Relaxed structures: I41/amd TiO2(101) on P-4m2 AlInAs2(100) [zincblende (110)]

4 cells of TiO2(101) on 3 of AlInAs2(100), with [010] along [011]; the film is strained by −0.7% and −4.8% in the plane and +3.2% along its normal. The learned potential PET-MAD placed the film on the substrate, for up to three pairs of terminations. DFT then relaxed up to 6 Å on each side of the interface, with the rest of the substrate held and the rest of the film rigid, and the same atoms of each slab alone.

The strained slab of I41/amd TiO2(101) alone (96 O and 48 Ti atoms), relaxed in r2SCAN+rVV10:
144
Lattice="4.1398 5.8982 0 -8.2796 5.8982 0 0 0 33.6" pbc="T T F"
O -1.219 2.495 6.607
O 0.851 5.445 6.608
O -4.324 6.919 6.607
O -2.254 9.868 6.608
O 1.624 2.675 7.066
O -3.551 4.15 7.066
O 3.694 5.625 7.067
O -1.481 7.099 7.067
Ti 0.112 1.537 7.365
Ti 2.182 4.485 7.365
Ti -2.993 5.96 7.365
Ti -0.923 8.909 7.365
Ti -2.082 3.114 8.117
Ti -0.012 6.063 8.118
Ti -5.187 7.537 8.117
Ti -3.117 10.486 8.118
O -1.453 4.874 8.19
O -6.627 6.348 8.19
O 0.617 7.823 8.19
O -4.558 9.297 8.19
O -0.598 2.045 8.937
O 1.472 4.992 8.937
O -3.703 6.467 8.937
O -1.633 9.417 8.937
O -2.353 3.308 10.191
O -0.282 6.258 10.191
O -5.457 7.732 10.191
O -3.388 10.681 10.191
Ti -0.938 2.284 10.903
O 0.504 3.472 10.948
O -4.671 4.947 10.948
Ti 1.132 5.233 10.903
O 2.574 6.421 10.947
Ti -4.043 6.708 10.902
O -2.601 7.896 10.948
Ti -1.972 9.656 10.903
O 0.589 1.21 11.78
O 2.659 4.159 11.779
O -2.516 5.633 11.779
O -0.446 8.582 11.78
Ti -3.163 3.885 11.857
Ti -1.093 6.834 11.857
Ti -6.268 8.308 11.857
Ti -4.198 11.257 11.857
O -1.722 2.835 12.548
O 0.348 5.784 12.548
O -4.827 7.259 12.548
O -2.757 10.208 12.548
O 1.698 2.644 13.799
O -3.477 4.118 13.799
O 3.768 5.593 13.799
O -1.407 7.067 13.799
Ti -2.037 3.068 14.488
Ti 0.033 6.018 14.488
Ti -5.141 7.492 14.488
Ti -3.072 10.441 14.488
O -0.633 4.284 14.615
O -5.808 5.759 14.615
O 1.436 7.234 14.615
O -3.738 8.708 14.615
O -0.521 2 15.36
O 1.549 4.949 15.36
O -3.626 6.423 15.36
O -1.556 9.373 15.36
Ti 0.881 3.216 15.485
Ti -4.294 4.69 15.485
Ti 2.951 6.165 15.485
Ti -2.224 7.639 15.485
O -2.853 3.641 16.176
O -0.783 6.59 16.176
O -5.958 8.064 16.176
O -3.888 11.014 16.176
O 0.567 3.449 17.428
O -4.607 4.924 17.428
O 2.637 6.398 17.428
O -2.538 7.873 17.428
Ti -3.168 3.874 18.116
Ti -1.098 6.823 18.116
Ti -6.272 8.298 18.116
Ti -4.203 11.247 18.116
O -1.765 5.09 18.244
O -6.939 6.565 18.244
O 0.305 8.039 18.244
O -4.869 9.514 18.244
O -1.652 2.806 18.989
O 0.418 5.755 18.989
O -4.757 7.229 18.989
O -2.687 10.178 18.989
Ti -0.25 4.022 19.114
Ti -5.425 5.496 19.114
Ti 1.82 6.971 19.114
Ti -3.355 8.445 19.114
O 1.191 2.972 19.805
O -3.984 4.447 19.805
O 3.261 5.921 19.805
O -1.914 7.396 19.805
O -0.564 4.255 21.057
O -5.739 5.73 21.057
O 1.506 7.204 21.057
O -3.669 8.679 21.057
Ti 0.876 3.205 21.745
Ti -4.299 4.68 21.745
Ti 2.946 6.154 21.745
Ti -2.229 7.629 21.745
O 0.209 1.472 21.873
O 2.279 4.421 21.873
O -2.896 5.896 21.873
O -0.826 8.845 21.873
O -2.783 3.614 22.628
O -0.713 6.563 22.628
O -5.887 8.037 22.628
O -3.818 10.986 22.628
Ti -1.353 4.811 22.702
Ti -6.527 6.286 22.702
Ti 0.717 7.76 22.702
Ti -4.457 9.235 22.702
O 0.059 3.79 23.416
O -5.116 5.265 23.416
O 2.129 6.739 23.416
O -3.046 8.214 23.416
O -1.696 5.051 24.661
O -6.87 6.526 24.661
O 0.374 8 24.661
O -4.801 9.475 24.661
O -0.831 2.214 25.406
O 1.239 5.163 25.406
O -3.935 6.638 25.406
O -1.866 9.587 25.406
Ti -0.211 3.981 25.484
Ti -5.386 5.455 25.484
Ti 1.859 6.93 25.484
Ti -3.316 8.404 25.484
Ti 0.693 1.14 26.229
Ti 2.763 4.089 26.229
Ti -2.412 5.564 26.229
Ti -0.342 8.513 26.229
O 1.256 2.948 26.55
O -3.919 4.422 26.55
O 3.325 5.897 26.55
O -1.849 7.371 26.55
O -1.07 4.601 26.988
O -6.245 6.076 26.988
O 1 7.55 26.988
O -4.175 9.025 26.988

The interface (18 Al, 36 As, 18 In, 96 O and 48 Ti atoms), relaxed in r2SCAN+rVV10:
216
Lattice="4.1398 5.8982 0 -8.2796 5.8982 0 0 0 60.48" pbc="T T F"
As -0.004 1.471 7.342
As -4.144 7.369 7.342
As -0.004 7.369 7.342
Al -2.074 2.555 8.085
Al -6.213 8.454 8.085
Al -2.074 8.454 8.085
In 0.002 0.035 9.574
In -4.138 5.933 9.574
In 0.002 5.933 9.574
As -2.07 4.321 9.753
As 2.07 4.321 9.753
As -2.069 10.219 9.753
As 0 1.577 11.74
As -4.14 7.475 11.74
As 0 7.475 11.74
Al -2.07 2.933 11.795
Al -6.21 8.831 11.795
Al -2.07 8.831 11.795
In 0 0 13.838
As -2.07 4.297 13.838
As 2.07 4.297 13.838
In -4.14 5.898 13.838
In 0 5.898 13.838
As -2.07 10.195 13.838
As 0 1.601 15.908
Al -2.07 2.949 15.908
Al 2.07 2.949 15.908
As -4.14 7.499 15.908
As 0 7.499 15.908
Al -2.07 8.847 15.908
In 0 0 17.977
As -2.07 4.297 17.977
As 2.07 4.297 17.977
In -4.14 5.898 17.977
In 0 5.898 17.977
As -2.07 10.195 17.977
As 0 1.601 20.047
Al -2.07 2.949 20.047
Al 2.07 2.949 20.047
As -4.14 7.499 20.047
As 0 7.499 20.047
Al -2.07 8.847 20.047
In 0 0 22.117
As -2.07 4.297 22.117
As 2.07 4.297 22.117
In -4.14 5.898 22.117
In 0 5.898 22.117
As -2.07 10.195 22.117
As 0 1.601 24.187
Al -2.07 2.949 24.187
Al 2.07 2.949 24.187
As -4.14 7.499 24.187
As 0 7.499 24.187
Al -2.07 8.847 24.187
In -4.12 5.891 26.225
As -2.068 10.215 26.217
In -0.014 0.019 26.281
As -2.051 4.282 26.258
As 2.068 4.277 26.28
In 0.018 5.902 26.273
As -4.127 7.596 28.245
Al -1.989 8.845 28.257
As -0.008 1.587 28.422
Al -2.064 3.009 28.389
Al 2.036 2.964 28.395
As 0.056 7.483 28.372
In -4.082 5.603 29.825
In -4.046 11.33 30.049
In 0.004 5.63 30.232
As -1.905 9.966 30.395
As -2.089 4.186 30.525
As 2.093 4.112 30.565
O -0.051 5.658 32.68
O -5.293 6.965 32.749
O -2.296 2.451 32.846
O -3.365 9.938 32.841
O 0.61 2.731 33.207
O -2.44 7.183 33.169
O -4.545 4.244 33.322
O 2.739 5.718 33.302
Ti 1.238 4.532 33.407
Ti -3.932 6.04 33.534
Ti -1.943 9.008 33.464
Ti -0.875 1.621 33.589
Ti -3.096 3.187 34.34
O -2.385 4.945 34.292
Ti -0.956 6.154 34.27
Ti -6.156 7.599 34.269
O -7.585 6.426 34.389
O -0.416 7.922 34.402
O -5.599 9.382 34.361
Ti -4.134 10.571 34.377
O 0.469 5.044 35.016
O -4.635 6.594 35.094
O -2.617 9.475 35.105
O -1.54 2.175 35.154
O -1.246 6.314 36.348
O -3.31 3.392 36.368
O -6.414 7.794 36.364
O -4.353 10.74 36.374
Ti 0.178 5.299 37.032
Ti -1.88 2.348 37.084
O -0.445 3.547 37.134
O -5.615 5.016 37.098
O 1.622 6.484 37.081
Ti -4.995 6.779 37.069
O -3.553 7.965 37.135
Ti -2.906 9.712 37.06
O -0.371 1.281 37.947
O 1.71 4.228 37.937
O -3.467 5.701 37.95
O -1.397 8.653 37.941
Ti 1.063 2.478 38.026
Ti -4.112 3.953 38.026
Ti 3.133 5.427 38.026
Ti -2.042 6.902 38.026
O -2.671 2.903 38.717
O -0.601 5.852 38.717
O -5.776 7.327 38.717
O -3.706 10.276 38.717
O 0.749 2.712 39.969
O -4.426 4.186 39.969
O 2.819 5.661 39.969
O -2.356 7.136 39.969
Ti -2.986 3.137 40.657
Ti -0.916 6.086 40.657
Ti -6.091 7.56 40.657
Ti -4.021 10.509 40.657
O -1.583 4.353 40.785
O -6.757 5.827 40.785
O 0.487 7.302 40.785
O -4.688 8.776 40.785
O -1.47 2.068 41.53
O 0.6 5.017 41.53
O -4.575 6.492 41.53
O -2.505 9.441 41.53
Ti -0.068 3.284 41.655
Ti -5.243 4.759 41.655
Ti 2.002 6.233 41.655
Ti -3.173 7.708 41.655
O 1.373 2.234 42.346
O -3.802 3.709 42.346
O 3.442 5.183 42.346
O -1.732 6.658 42.346
O -0.382 3.518 43.598
O -5.557 4.992 43.598
O 1.688 6.467 43.598
O -3.487 7.941 43.598
Ti 1.058 2.468 44.286
Ti -4.117 3.942 44.286
Ti 3.128 5.417 44.286
Ti -2.047 6.892 44.286
O 0.391 0.735 44.414
O 2.461 3.684 44.414
O -2.714 5.158 44.414
O -0.644 8.107 44.414
O -2.601 2.874 45.159
O -0.531 5.823 45.159
O -5.706 7.297 45.159
O -3.636 10.246 45.159
Ti -1.199 4.09 45.284
Ti -6.374 5.564 45.284
Ti 0.871 7.039 45.284
Ti -4.304 8.513 45.284
O 0.241 3.04 45.974
O -4.933 4.515 45.974
O 2.311 5.989 45.974
O -2.863 7.464 45.974
O -1.513 4.323 47.226
O -6.688 5.798 47.226
O 0.557 7.272 47.226
O -4.618 8.747 47.226
Ti -0.073 3.274 47.914
Ti -5.248 4.748 47.914
Ti 1.997 6.223 47.914
Ti -3.178 7.697 47.914
O -0.74 1.54 48.042
O 1.33 4.49 48.042
O -3.845 5.964 48.042
O -1.775 8.913 48.042
O 1.443 2.207 48.798
O -3.732 3.682 48.798
O 3.513 5.156 48.798
O -1.662 6.631 48.798
Ti -2.302 4.879 48.872
Ti -7.477 6.354 48.872
Ti -0.232 7.828 48.872
Ti -5.407 9.303 48.872
O -0.891 3.859 49.585
O -6.065 5.333 49.585
O 1.179 6.808 49.585
O -3.996 8.282 49.585
O 0.46 0.696 50.83
O 2.53 3.645 50.83
O -2.645 5.119 50.83
O -0.575 8.069 50.83
O -1.78 2.282 51.576
O 0.29 5.231 51.576
O -4.885 6.706 51.576
O -2.815 9.655 51.576
Ti -1.16 4.049 51.653
Ti -6.335 5.523 51.653
Ti 0.909 6.998 51.653
Ti -4.265 8.472 51.653
Ti -0.257 1.209 52.399
Ti 1.813 4.158 52.399
Ti -3.361 5.632 52.399
Ti -1.291 8.581 52.399
O 0.306 3.016 52.72
O -4.868 4.491 52.72
O 2.376 5.965 52.72
O -2.799 7.44 52.72
O -2.019 4.67 53.158
O -7.194 6.144 53.158
O 0.051 7.619 53.158
O -5.124 9.093 53.158
